Relaxed surfaces of TaPt2 (Immm)

Miller indices refer to the conventional cell with roughly a = 2.8 Å, b = 4.0 Å, c = 8.4 Å. A slab's termination, or an adsorbate's site, needn't be the most stable one. Unless it was free, the lattice is the bulk crystal's, which may come from another functional.

A (110) slab (14 Pt and 7 Ta atoms), relaxed in r2SCAN:
21
Lattice="4.8365 0 0 -2.4183 4.2665 0 0 0 28.6776" pbc="T T F"
Ta 1.119 0 7.443
Pt 3.544 1.368 7.408
Pt 1.126 2.898 7.408
Ta 3.396 0 9.68
Pt 0.897 1.365 9.723
Pt -1.521 2.902 9.723
Pt 3.928 1.394 12.043
Pt 1.51 2.872 12.043
Ta 1.522 0 12.059
Ta 4.694 0 14.339
Pt 2.275 1.395 14.339
Pt -0.143 2.871 14.339
Ta 3.028 0 16.619
Pt 0.622 1.394 16.634
Pt 3.041 2.872 16.634
Ta 1.154 0 18.998
Pt 3.653 1.365 18.955
Pt 1.235 2.902 18.955
Ta 3.431 0 21.235
Pt 1.006 1.368 21.27
Pt -1.412 2.898 21.27

A (001) slab (8 Pt and 4 Ta atoms), relaxed in r2SCAN:
12
Lattice="2.8334 0 0 0 3.9197 0 0 0 30.4901" pbc="T T F"
Pt 0 0 7.494
Ta 1.417 1.96 8.867
Pt 0 0 10.282
Pt 1.417 1.96 11.716
Ta 0 0 13.11
Pt 1.417 1.96 14.504
Pt 0 0 15.986
Ta 1.417 1.96 17.381
Pt 0 0 18.774
Pt 1.417 1.96 20.208
Ta 0 0 21.623
Pt 1.417 1.96 22.996

A (013) slab (14 Pt and 7 Ta atoms), relaxed in r2SCAN:
21
Lattice="2.8334 0 0 1.4167 7.2645 0 0 0 28.7561" pbc="T T F"
Pt 1.417 3.939 7.4
Pt 2.833 1.465 7.47
Ta 2.833 6.299 7.645
Ta 1.417 2.232 9.728
Pt 2.833 4.624 9.783
Pt 1.417 7.091 9.814
Pt 2.833 3.007 12.033
Pt 1.417 0.574 12.121
Ta 1.417 5.416 12.077
Ta 2.833 1.333 14.378
Pt 1.417 3.737 14.388
Pt 2.833 6.194 14.368
Pt 1.417 2.092 16.635
Ta 2.833 4.515 16.68
Pt 1.417 6.924 16.723
Pt 2.833 2.841 18.943
Ta 1.417 0.434 19.028
Pt 1.417 5.307 18.973
Ta 1.417 3.632 21.111
Pt 2.833 1.202 21.286
Pt 2.833 5.992 21.356

A (015) slab (20 Pt and 10 Ta atoms), relaxed in r2SCAN:
30
Lattice="2.8334 0 0 1.4167 10.6878 0 0 0 29.9764" pbc="T T F"
Pt 1.417 9.466 7.506
Ta 2.833 7.196 8.165
Pt 1.417 4.846 8.385
Pt 2.833 2.456 8.95
Ta 1.417 0.09 9.51
Pt 1.417 8.423 10.129
Pt 2.833 6.002 10.582
Ta 1.417 3.651 11.016
Pt 2.833 1.318 11.563
Pt 2.833 9.661 12.184
Ta 1.417 7.267 12.656
Pt 2.833 4.897 13.117
Pt 1.417 2.533 13.699
Ta 2.833 0.198 14.223
Pt 2.833 8.53 14.724
Pt 1.417 6.127 15.253
Ta 2.833 3.771 15.753
Pt 1.417 1.436 16.278
Pt 1.417 9.76 16.859
Ta 2.833 7.389 17.32
Pt 1.417 4.996 17.793
Pt 2.833 2.651 18.413
Ta 1.417 0.318 18.96
Pt 1.417 8.655 19.394
Pt 2.833 6.233 19.848
Ta 1.417 3.879 20.467
Pt 2.833 1.513 21.026
Pt 2.833 9.811 21.591
Ta 1.417 7.461 21.811
Pt 2.833 5.19 22.47
